Relaxed structures: amorphous C58H32B10 at 2.536 g/cm³

A learned potential made each cell by melting and quenching, and DFT then relaxed it at 0 K.

A cell of the glass, at a fixed density (B13C75H41), relaxed in r2SCAN+rVV10:
129
Lattice="8.9166 0 0 0 8.9166 0 0 0 8.9166" pbc="T T T"
C 3.336 8.434 0.001
C 1.367 4.715 0.107
C 6.209 7.222 0.085
C 1.901 1.365 0.204
C 7.217 4.511 0.343
H 1.353 7.018 0.324
H 7.73 3.564 0.437
C 2.138 0.036 0.485
C 2.689 4.158 0.519
B 7.703 7.132 0.53
C 8.645 8.382 0.545
H 5.172 4.914 0.564
H 6.757 0.352 0.744
C 5.758 2.191 0.723
C 8.131 5.62 0.767
C 1.149 7.941 0.87
C 3.663 6.367 1.034
H 0.507 2.837 1.208
H 2.431 3.309 1.156
C 5.973 4.595 1.198
C 0.477 4.986 1.176
H 8.443 0.086 1.424
C 6.642 1.186 1.406
H 7.609 1.69 1.438
C 3.344 5.124 1.382
H 4.811 8.772 1.636
C 5.569 3.275 1.743
B 6.037 7.101 1.653
H 3.937 7.002 1.848
C 0.295 3.638 1.907
H 1.063 5.609 1.853
H 3.11 0.055 2.048
H 1.742 1.773 2.026
C 7.595 6.287 2.012
H 3.639 2.153 2.101
H 8.168 3.505 2.123
C 6.21 5.685 2.224
H 6.355 3.079 2.433
B 1.026 7.498 2.364
C 5.389 8.366 2.458
H 8.811 1.111 2.622
B 4.271 3.187 2.621
C 3.466 4.561 2.743
C 6.343 0.577 2.77
C 8.645 6.781 2.95
C 3.145 0 3.137
H 7.281 0.157 3.141
C 1.697 2.046 3.096
C 1.132 3.429 3.16
H 5.913 5.499 3.242
H 7.715 4.466 3.27
H 4.119 5.219 3.313
H 8.231 7.703 3.347
B 3.246 1.692 3.35
H 7.196 2.874 3.372
C 2.142 4.481 3.441
C 0.475 1.244 3.542
C 4.389 8.302 3.53
C 1.905 8.079 3.557
H 3.365 6.639 3.855
C 5.903 1.404 3.971
C 4.613 2.309 4.052
C 1.594 5.656 4.143
H 6.987 7.191 4.109
C 0.81 8.884 4.136
C 8.218 4.571 4.208
C 0.091 5.876 4.176
C 7.044 2.337 4.284
C 2.407 6.861 4.338
C 0.258 3.396 4.449
C 8.501 1.997 4.61
C 4.925 3.393 4.853
B 2.402 4.498 4.999
B 4.689 8.221 5.016
C 5.613 0.55 5.161
H 2.399 2.021 5.202
C 7.017 6.972 5.177
C 0.099 8.709 5.247
C 6.416 3.315 5.279
C 7.167 4.626 5.317
C 6.181 5.752 5.278
H 2.53 0.299 5.487
C 4.026 4.458 5.482
C 4.847 5.756 5.483
C 8.469 6.456 5.489
C 1.22 3.608 5.601
C 2.725 6.914 5.838
B 6.505 8.302 5.781
C 8.698 1.078 5.9
C 4.238 7.084 6.038
C 1.954 2.41 6.114
C 0.269 7.566 6.137
H 2.588 5.901 6.197
C 8.239 5.194 6.359
C 2.112 0.184 6.491
C 5.594 1.292 6.502
C 6.443 2.594 6.583
C 0.596 4.495 6.558
C 1.703 7.683 6.605
C 1.129 1.3 6.685
H 7.49 2.435 6.821
C 3.947 3.951 6.897
H 2.974 0.313 7.117
B 7.793 0.564 7.144
C 3.114 2.633 7.059
H 8.612 7.716 7.058
C 6.338 0.132 7.158
H 6.548 6.346 7.165
B 4.392 1.782 7.326
H 7.923 5.525 7.336
H 6.132 3.229 7.387
H 4.86 3.928 7.452
C 4.676 7.141 7.541
H 1.651 7.39 7.632
C 1.396 4.613 7.682
B 2.788 4.014 7.845
C 5.785 6.265 7.906
H 5.503 5.247 8.01
H 2.73 6.481 8.135
H 0.128 2.698 8.168
H 6.978 4.532 8.212
C 5.519 8.322 8.17
B 0.615 1.614 8.303
C 8.596 0.432 8.376
C 3.549 7.002 8.599
C 4.454 0.259 8.745
B 3.068 2.273 8.711
C 4.531 1.715 8.905
H 6.441 2.558 8.886

A cell of the glass, at a fixed density (B13C74H41), relaxed in r2SCAN+rVV10:
128
Lattice="8.8835 0 0 0 8.8835 0 0 0 8.8835" pbc="T T T"
B 5.796 2.683 0.002
H 3.41 4.622 0.132
C 3.237 7.884 0.105
C 0.048 0.971 0.18
C 0.704 4.204 0.163
B 6.419 1.24 0.277
H 2.162 8.023 0.254
C 4.052 0.254 0.432
C 2.325 2.113 0.443
C 5.569 8.721 0.358
C 8.121 3.937 0.713
C 6.413 6.394 0.702
B 7.042 5.044 0.825
H 3.584 7.083 0.761
C 7.793 1.413 1.034
H 8.407 6.696 1.001
C 1.363 1.024 1.054
C 3.064 4.429 1.123
H 1.736 6.721 1.076
C 1.548 4.698 1.342
C 5.93 7.58 1.363
C 3.009 2.922 1.518
H 5.792 4.034 1.648
C 8.059 2.753 1.652
H 3.68 5.05 1.749
B 2.209 0.073 1.923
C 3.691 0.641 1.921
H 7.691 0.767 1.891
C 1.323 6.093 1.853
H 1.026 1.531 1.975
C 8.802 6.552 1.995
H 8.8 8.601 2.003
C 3.976 2.062 2.125
H 0.093 2.76 2.252
H 7.286 2.844 2.382
B 1.957 3.673 2.413
H 8.164 5.766 2.373
C 5.572 3.789 2.696
B 5.196 7.611 2.68
C 8.564 7.84 2.724
H 3.152 6.235 2.84
C 5.121 2.37 2.871
H 4.649 4.308 2.874
H 4.587 5.691 2.862
C 2.136 6.434 3.085
C 4.367 8.828 3.057
C 2.024 7.969 3.248
H 7.572 4.244 3.288
B 7.118 7.937 3.278
B 5.484 0.969 3.517
H 0.566 4.097 3.463
C 4.996 6.398 3.555
C 6.567 4.327 3.691
H 7.194 6.74 3.742
H 8.669 5.817 3.805
H 3.234 1.759 3.886
C 1.602 4.024 3.854
C 0.646 8.208 3.865
C 3.176 8.567 4.03
B 6.296 5.835 4.133
C 6.873 0.333 4.221
C 0.399 0.758 4.23
H 4.044 4.534 4.342
C 1.74 5.519 4.335
H 4.245 6.617 4.32
C 7.963 1.243 4.414
B 5.228 2.408 4.55
C 2.801 1.025 4.567
C 1.444 1.531 4.577
C 0.356 5.862 4.706
C 7.776 2.583 4.894
C 6.467 3.334 4.875
H 3.444 7.934 4.865
C 1.32 2.952 4.974
C 5.748 0.869 5.093
C 0.293 7.294 5.145
C 8.841 3.356 5.229
H 7.607 4.884 5.171
B 4.003 5.14 5.334
H 8.148 7.584 5.331
C 8.59 4.781 5.538
H 6.044 7.208 5.549
C 4.123 2.635 5.649
H 3.411 3.433 5.588
C 2.562 5.634 5.624
C 6.34 6.182 5.656
C 3.514 1.296 5.859
H 1.915 3.16 5.854
C 4.756 0.453 6.105
H 4.836 7.313 6.13
C 5.267 5.22 6.243
C 6.069 3.871 6.312
C 1.12 7.572 6.318
H 7.402 8.37 6.424
C 5.755 1.437 6.539
C 2.325 6.819 6.586
C 5.109 2.746 6.73
C 4.759 8.085 6.863
C 8.316 5.035 6.971
B 7.192 6.124 6.952
C 2.774 1.026 7.113
C 1.967 5.42 7.077
H 2.915 8.826 7.087
C 1.333 0.945 7.227
H 7.56 1.871 7.203
C 0.733 8.63 7.193
H 8.75 2.44 7.273
C 7.179 4.119 7.317
C 7.195 8.676 7.449
C 6.795 1.195 7.481
B 3.42 7.582 7.467
H 2.027 3.338 7.647
H 2.772 5.052 7.682
C 5.063 5.635 7.7
C 0.54 1.936 7.95
C 0.635 5.22 7.874
H 4.113 6.122 7.904
C 5.902 8.002 7.896
C 4.454 2.69 8.119
H 3.825 3.557 8.075
C 6.211 6.555 8.118
C 8.528 8.584 8.207
C 3.471 1.494 8.425
H 5.055 4.79 8.361
H 0.523 6.187 8.362
C 1.428 2.97 8.481
C 6.934 3.755 8.628
H 8.616 7.671 8.785

A cell of the glass, at a fixed density (B13C74H41), relaxed in r2SCAN+rVV10:
128
Lattice="8.8835 0 0 0 8.8835 0 0 0 8.8835" pbc="T T T"
B 1.007 0.391 0.065
H 7.726 0.607 0.123
C 3.207 3.323 0.153
C 0.699 2.626 0.272
B 6.895 3.378 0.343
H 4.312 7.211 0.4
C 4.056 0.924 0.502
C 1.638 1.64 0.484
C 3.468 6.565 0.504
H 5.782 5.736 0.627
C 3.036 1.983 0.733
C 5.452 3.671 0.682
C 6.279 7.651 0.908
C 0.508 3.797 0.973
B 1.092 6.451 1.02
H 8.313 7.04 1.038
C 2.276 7.397 1.025
C 7.958 3.982 1.278
C 2.961 4.275 1.322
C 5.322 5.043 1.323
H 7.735 5.052 1.33
H 5.121 2.936 1.422
C 3.864 5.469 1.447
H 7.238 0.671 1.496
H 0.049 8.659 1.479
C 4.14 0.135 1.606
C 1.494 4.507 1.554
C 7.392 7.174 1.595
B 5.384 8.343 1.866
H 6.004 1.696 2.007
B 2.554 1.752 2.179
H 3.252 3.712 2.203
C 6.787 1.076 2.391
C 1.168 5.643 2.369
C 1.998 8.22 2.383
C 0.594 8.872 2.398
C 3.104 0.379 2.596
C 7.568 3.395 2.609
H 3.953 7.148 2.603
C 6.038 5.304 2.701
B 0.454 1.477 2.763
C 3.725 6.075 2.802
B 7.382 6.192 2.84
H 4.715 1.978 2.99
C 7.876 1.999 2.989
C 7.324 7.724 2.996
C 6.191 8.673 3.105
C 1.66 2.248 3.324
C 6.695 4.138 3.309
C -0.001 5.823 3.3
C 2.346 6.031 3.312
H 1.445 3.298 3.48
C 8.593 8.254 3.496
H 3.84 3.918 3.64
B 5.005 6.122 3.647
C 1.899 7.389 3.698
H 0.036 4.946 3.947
C 4.942 2.129 4.041
C 0.479 7.09 4.024
C 3.292 0.486 4.101
H 7.753 1.982 4.083
H 5.994 2.295 4.126
H 2.254 5.305 4.121
C 2.307 1.593 4.544
C 4.163 3.34 4.506
C 5.587 8.657 4.524
C 6.395 4.342 4.696
B 8.2 0.114 4.779
C 4.567 0.867 4.784
H 7.422 6.102 4.82
C 4.948 7.232 4.822
C 2.59 8.206 4.783
H 8.858 2.824 4.852
H 0.397 7.003 5.102
C 2.978 2.773 5.235
C 5.117 4.217 5.259
H 3.149 6.226 5.336
B 0.491 3.676 5.437
C 6.798 8.801 5.386
C 7.241 5.243 5.485
C 3.546 7.221 5.523
C 1.767 0.516 5.553
H 5.594 6.845 5.636
H 7.117 7.758 5.564
C 1.986 3.713 5.806
H 2.399 4.714 5.804
H 0.378 5.628 5.781
C 0.264 0.508 5.882
H 0.029 1.574 5.893
H 6.609 2.504 5.932
C 8.58 4.825 6
H 3.507 2.553 6.2
B 4.063 1.307 6.333
C 5.033 4.922 6.43
H 8.733 6.946 6.444
B 6.341 5.769 6.625
H 1.621 5.98 6.624
H 1.678 7.85 6.739
C 6.807 0.492 6.778
C 2.644 0.722 6.779
C 6.478 2.052 6.916
H 1.909 3.487 6.872
H 8.623 4.806 7.087
C 3.546 7.301 7.065
C 8.303 8.882 7.134
H 0.41 2.362 7.2
H 2.175 1.488 7.398
C 4.999 2.137 7.436
C 8.439 7.318 7.402
H 4.506 7.654 7.377
C 2.454 8.248 7.391
H 7.396 3.828 7.509
B 4.177 4.844 7.596
C 1.715 5.826 7.689
C 7.072 6.658 7.73
C 7.34 2.8 7.911
H 1.384 4.826 7.902
C 5.893 8.879 7.857
C 3.211 6.064 7.951
C 8.675 2.217 8.093
C 8.572 0.751 8.343
C 5.004 0.956 8.331
H 2.412 3.475 8.316
C 4.525 3.489 8.352
C 0.761 6.856 8.367
C 6.263 7.664 8.433
H 7.303 5.886 8.479
C 1.703 8.016 8.672

A cell of the glass, at a fixed density (B13C75H41), relaxed in r2SCAN+rVV10:
129
Lattice="8.9166 0 0 0 8.9166 0 0 0 8.9166" pbc="T T T"
H 0.088 6.663 0.1
C 7.058 4.592 0.163
C 3.213 7.603 0.245
C 0.032 0.778 0.395
C 3.289 5.214 0.4
C 0.85 7.272 0.551
C 0.704 1.94 0.82
C 8.872 3.216 0.774
H 0.664 4.043 0.818
C 4.577 4.544 0.843
C 3.429 0.079 0.865
C 3.263 3.808 0.909
H 5.57 6.515 0.903
H 6.585 1.776 1.066
C 0.1 8.442 1.145
C 3.016 6.41 1.213
H 5.549 8.823 1.196
H 1.167 5.372 1.446
C 7.65 7.772 1.367
H 2.575 0.205 1.524
C 7.149 4.53 1.637
C 1.508 6.4 1.565
H 7.943 6.732 1.621
H 4.363 2.026 1.834
C 4.645 8.898 1.795
H 2.517 2.048 1.901
C 7.93 3.292 1.929
H 2.917 3.675 1.921
C 7.063 2.02 2.005
C 1.469 1.927 2.083
H 0.548 8.646 2.101
H 7.744 1.2 2.23
C 4.886 5.118 2.235
H 1.434 0.952 2.543
C 3.883 6.286 2.452
C 4.71 1.311 2.586
C 6.364 5.05 2.625
C 4.507 7.688 2.77
H 4.484 4.356 2.903
B 7.08 7.906 2.859
C 5.998 2.039 3.055
C 1.015 2.895 3.075
H 5.612 3.048 3.072
C 8.714 3.429 3.103
B 1.572 6.602 3.056
H 8.706 5.853 3.301
C 5.789 7.453 3.449
H 2.853 0.737 3.483
H 3.756 8.06 3.456
H 0.423 0.588 3.568
C 2.859 5.893 3.565
C 3.734 1.317 3.745
C 1.896 3.147 4.098
C 6.781 4.705 4.076
C 7.861 8.192 4.145
C 1.07 7.495 4.156
H 7.058 0.767 4.297
B 3.295 2.711 4.261
C 8.084 3.929 4.317
C 0.109 6.112 4.324
C 6.577 1.74 4.437
H 6.085 3.958 4.403
B 2.801 4.552 4.352
C 0.269 8.782 4.351
H 4.954 8.736 4.519
H 4.878 4.246 4.616
C 4.411 0.646 4.907
C 3.141 6.558 4.874
H 4.192 6.795 4.902
B 7.783 6.876 4.942
C 5.905 6.976 4.852
C 7.662 2.652 5.033
H 1.308 1.507 5.098
H 8.56 2.072 5.136
C 3.996 3.897 5.084
C 0.22 4.757 5.086
C 6.613 5.792 5.112
C 2.179 7.619 5.054
C 1.547 4.068 5.182
C 5.457 1.589 5.41
H 5.036 2.562 5.449
C 0.955 0.594 5.591
H 2.986 5.883 5.713
C 2.219 8.73 5.768
H 7.132 0.185 5.886
H 2.531 2.456 6
H 7.328 2.913 6.033
H 0.863 6.747 6.072
C 3.604 0.134 6.167
C 5.631 7.643 6.201
C 1.978 3.282 6.421
C 8.668 5.024 6.497
C 7.363 5.813 6.494
C 4.23 4.113 6.594
H 3.823 2.09 6.736
H 6.311 4.031 6.701
H 4.42 5.194 6.652
H 3.709 6.9 6.67
C 6.443 8.831 6.682
C 5.561 1.147 6.839
H 5.922 6.826 6.807
C 4.281 7.818 6.759
B 0.333 1.312 6.88
C 0.565 6.228 6.974
C 4.042 1.128 7.152
C 0.896 2.682 7.188
C 5.503 3.656 7.313
B 8.168 7.102 7.303
C 2.955 3.85 7.409
B 8.805 3.753 7.375
C 5.969 2.229 7.745
C 1.781 6.149 7.748
H 1.68 8.226 7.708
C 7.453 8.484 7.746
C 2.619 5.148 8.036
H 2.121 0.896 8.13
C 8.153 0.885 8.072
C 7.345 2.18 8.14
B 6.913 5.952 8.177
B 4.433 7.496 8.251
C 1.911 7.462 8.443
B 1.676 2.052 8.457
B 3.395 1.282 8.597
C 7.91 3.423 8.586
H 5.442 2.026 8.704
C 3.019 2.878 8.694
B 5.606 4.361 8.682
C 5.72 6.886 8.821
C 7.007 7.599 8.897

A cell of the glass, at a fixed density (B12C75H42), relaxed in r2SCAN+rVV10:
129
Lattice="8.8896 0 0 0 8.8896 0 0 0 8.8896" pbc="T T T"
C 3.034 2.812 0.042
C 8.501 0 0.13
H 1.669 7.52 0.053
H 5.847 7.689 0.107
H 8.31 5.487 0.277
H 0.143 6.913 0.341
C 8.454 4.436 0.381
C 8.086 7.456 0.363
C 2.675 1.41 0.463
B 1.21 1.875 0.72
C 5.212 8.361 0.66
H 6.271 1.166 0.797
H 0.54 4.391 0.851
H 7.701 1.626 1.049
H 5.334 3.743 1.02
C 2.64 5.058 1.044
H 7.361 2.852 1.234
C 2.83 3.687 1.187
C 4.063 7.669 1.282
C 8.294 0.821 1.41
C 7.463 3.906 1.416
C 5.684 5.732 1.377
C 5.974 0.412 1.538
H 1.186 8.041 1.47
C 5.976 4.303 1.686
B 4.104 6.215 1.663
C 3.413 1.055 1.776
C 7.631 7.399 1.779
C 3.14 8.484 1.816
B 4.925 1.354 2.099
C 0.529 1.594 2.065
C 6.6 6.49 2.23
C 7.319 8.876 2.228
C 1.825 8.111 2.346
H 0.212 4.805 2.447
C 2.815 5.677 2.396
H 8.496 7.171 2.397
C 2.812 3.253 2.51
H 0.807 6.248 2.502
C 8.304 4.097 2.65
C 2.884 1.895 2.899
C 1.719 6.641 2.944
C 0.042 2.775 2.964
C 5.543 3.886 3.037
B 1.28 0.557 3.085
C 5.462 2.408 3.109
H 4.792 8.003 3.148
H 6.477 2.064 3.255
C 3.024 4.476 3.319
H 8.091 2.265 3.509
H 0.891 2.985 3.599
C 6.863 6.232 3.649
C 7.722 0.186 3.656
H 5.122 0.71 3.667
H 6.336 3.972 3.822
B 7.486 4.748 3.79
H 4.009 6.568 3.771
C 4.439 4.525 3.858
H 7.749 6.809 3.859
C 4.737 8.665 3.991
C 0.17 0.377 4.138
C 2.641 1.256 4.135
H 4.963 2.239 4.053
H 2.361 4.596 4.176
H 2.745 8.029 4.205
C 1.496 6.651 4.433
C 4.532 5.916 4.451
C 3.35 8.876 4.474
H 4.471 3.84 4.692
C 5.878 6.585 4.745
C 6.931 0.223 4.877
B 8.041 2.605 4.993
H 0.953 4.269 4.985
C 5.74 8.206 5.005
H 2.023 2.986 5.148
B 0.5 1.611 5.224
C 7.782 4.15 5.223
C 0.347 6.253 5.225
B 8.317 8.448 5.199
C 6.894 1.658 5.277
C 2.039 1.923 5.377
H 3.307 8.859 5.543
H 3.197 3.744 5.633
C 0.217 4.8 5.575
B 2.428 6.698 5.621
C 3.747 5.843 5.776
C 8.433 7.144 5.883
C 6.569 4.529 5.993
C 5.943 2.14 6.118
C 6.213 6.001 6.082
C 5.15 8.646 6.301
C 5.729 3.576 6.422
C 3.332 4.481 6.396
C 5.032 1.151 6.533
H 8.691 2.032 6.453
H 1.192 8.19 6.7
C 2.598 1.824 6.83
C 4.83 6.304 6.76
C 7.313 6.759 6.774
C 2.014 7.511 6.828
C 4.465 7.711 7.017
H 6.776 7.717 6.975
H 7.405 0.143 7.148
H 0.894 0.731 7.125
C 0.619 4.728 7.055
C 0.132 1.459 7.345
C 4.031 1.681 7.303
C 4.57 4.045 7.268
C 2.117 4.439 7.35
H 0.397 5.717 7.436
H 7.772 3.459 7.508
C 3.21 8.055 7.648
C 2.088 2.964 7.754
B 2.946 0.693 7.945
C 7.857 0.761 7.897
C 4.848 5.412 7.916
C 8.704 3.757 7.976
H 7.08 1.453 8.216
C 0.699 2.537 8.225
C 4.338 2.85 8.168
C 2.269 7.023 8.203
B 7.186 6.645 8.27
B 2.409 5.519 8.522
H 6.592 4.77 8.607
H 4.009 5.622 8.561
H 4.811 0.155 8.805
H 5.24 2.634 8.752
C 6.049 5.699 8.767
H 0.67 8.847 8.773

A cell of the glass, at a fixed density (B13C75H41), relaxed in r2SCAN+rVV10:
129
Lattice="8.9166 0 0 0 8.9166 0 0 0 8.9166" pbc="T T T"
C 3.516 0.311 0.146
H 3.166 2.933 0.132
H 5.293 3.565 0.128
H 6.114 4.795 0.219
H 4.061 4.865 0.486
H 5.476 8.66 0.456
C 1.233 1.729 0.558
C 7.127 4.75 0.641
B 0.894 5.467 0.565
C 0.146 7.797 0.577
C 7.314 6.203 0.859
C 4.796 0.41 0.968
C 1.282 3.157 0.985
C 2.808 3.298 1.099
C 2.254 5.752 1.138
C 8.761 6.473 1.121
B 2.516 0.974 1.18
C 5.558 1.72 1.15
C 3.286 4.703 1.224
C 2.741 7.159 1.267
H 6.592 1.432 1.353
B 5.099 6.728 1.423
C 0.393 1.086 1.475
C 8.899 8.714 1.516
H 5.139 4.433 1.576
C 7.028 3.799 1.745
H 1.935 7.748 1.665
H 6.657 8.841 1.729
C 6.468 6.683 2.028
H 1.726 5.577 2.094
H 3.728 4.831 2.201
C 3.956 7.293 2.175
C 0.694 3.173 2.35
C 5.665 3.872 2.3
C 4.348 8.806 2.307
B 3.438 2.397 2.394
C 5.068 2.491 2.441
B 7.965 2.905 2.401
C 6.882 8.073 2.433
C 3.022 0.554 2.545
C 0.302 1.841 2.661
C 8.849 6.726 2.684
C 8.346 8.152 2.754
H 0.966 6.677 2.988
H 1.945 4.628 3.282
H 2.944 5.997 3.346
C 6.597 5.966 3.329
H 1.616 8.033 3.291
H 2.941 2.873 3.366
H 6.36 8.279 3.382
C 1.184 3.907 3.457
C 5.76 4.708 3.518
H 8.313 4.845 3.502
C 3.782 6.656 3.519
B 5.127 0.351 3.599
C 8.053 5.87 3.626
C 2.373 8.669 3.704
C 5.743 1.838 3.771
B 7.284 2.365 3.83
C 0.379 1.333 4.035
H 6.207 6.717 4.052
C 8.518 8.91 4.05
H 6.245 4.078 4.244
B 4.85 5.74 4.199
H 7.531 0.187 4.435
H 1.568 5.873 4.369
C 3.341 7.715 4.477
B 1.757 0.768 4.636
H 2.925 1.553 4.551
C 0.564 3.764 4.635
H 8.299 6.175 4.641
H 0.063 8.218 4.733
C 8.618 2.476 4.807
H 4.04 3.881 4.922
H 2.936 4.949 4.899
C 4.511 8.619 4.901
H 7.421 4.31 5.232
C 2.114 5.547 5.244
C 5.079 2.129 5.3
B 3.833 1.084 5.371
H 2.334 2.751 5.5
C 2.66 6.96 5.71
C 4.599 3.485 5.766
C 1.04 4.599 5.841
C 5.076 5.826 5.764
C 5.634 8.222 5.844
C 1.487 0.298 6.221
C 6.245 1.713 6.15
C 7.03 4.178 6.224
C 5.948 6.927 6.185
C 1.531 7.734 6.231
C 6.531 0.383 6.307
C 8.677 2.292 6.313
C 5.558 4.512 6.32
C 0.389 7.001 6.505
C 2.763 1.07 6.646
C 2.442 2.539 6.592
B 1.08 3.189 6.611
B 3.95 6.614 6.556
C 7.837 8.879 6.649
C 0.086 0.863 6.737
C 7.243 2.719 6.708
C 0.271 5.537 6.713
C 8.089 7.55 6.807
C 3.685 3.268 6.961
C 7.788 5.117 7.147
C 7.065 6.566 7.177
H 4.534 0.126 7.361
H 3.482 4.235 7.428
H 5.392 4.556 7.4
H 0.903 5.515 7.623
C 3.803 0.852 7.719
H 0.172 0.889 7.824
B 4.513 2.228 7.811
H 1.181 3.892 8.024
C 3.979 6.773 8.069
C 7.148 2.787 8.211
H 3.344 5.878 8.233
H 2.175 7.796 8.217
H 1.267 1.57 8.417
C 7.929 4.148 8.49
H 0.486 7.988 8.5
H 7.714 1.957 8.64
C 6.606 6.903 8.575
H 6.817 7.978 8.68
C 5.678 2.59 8.783
C 0.532 4.082 8.909
C 5.18 6.66 8.866
C 3.062 7.777 8.862
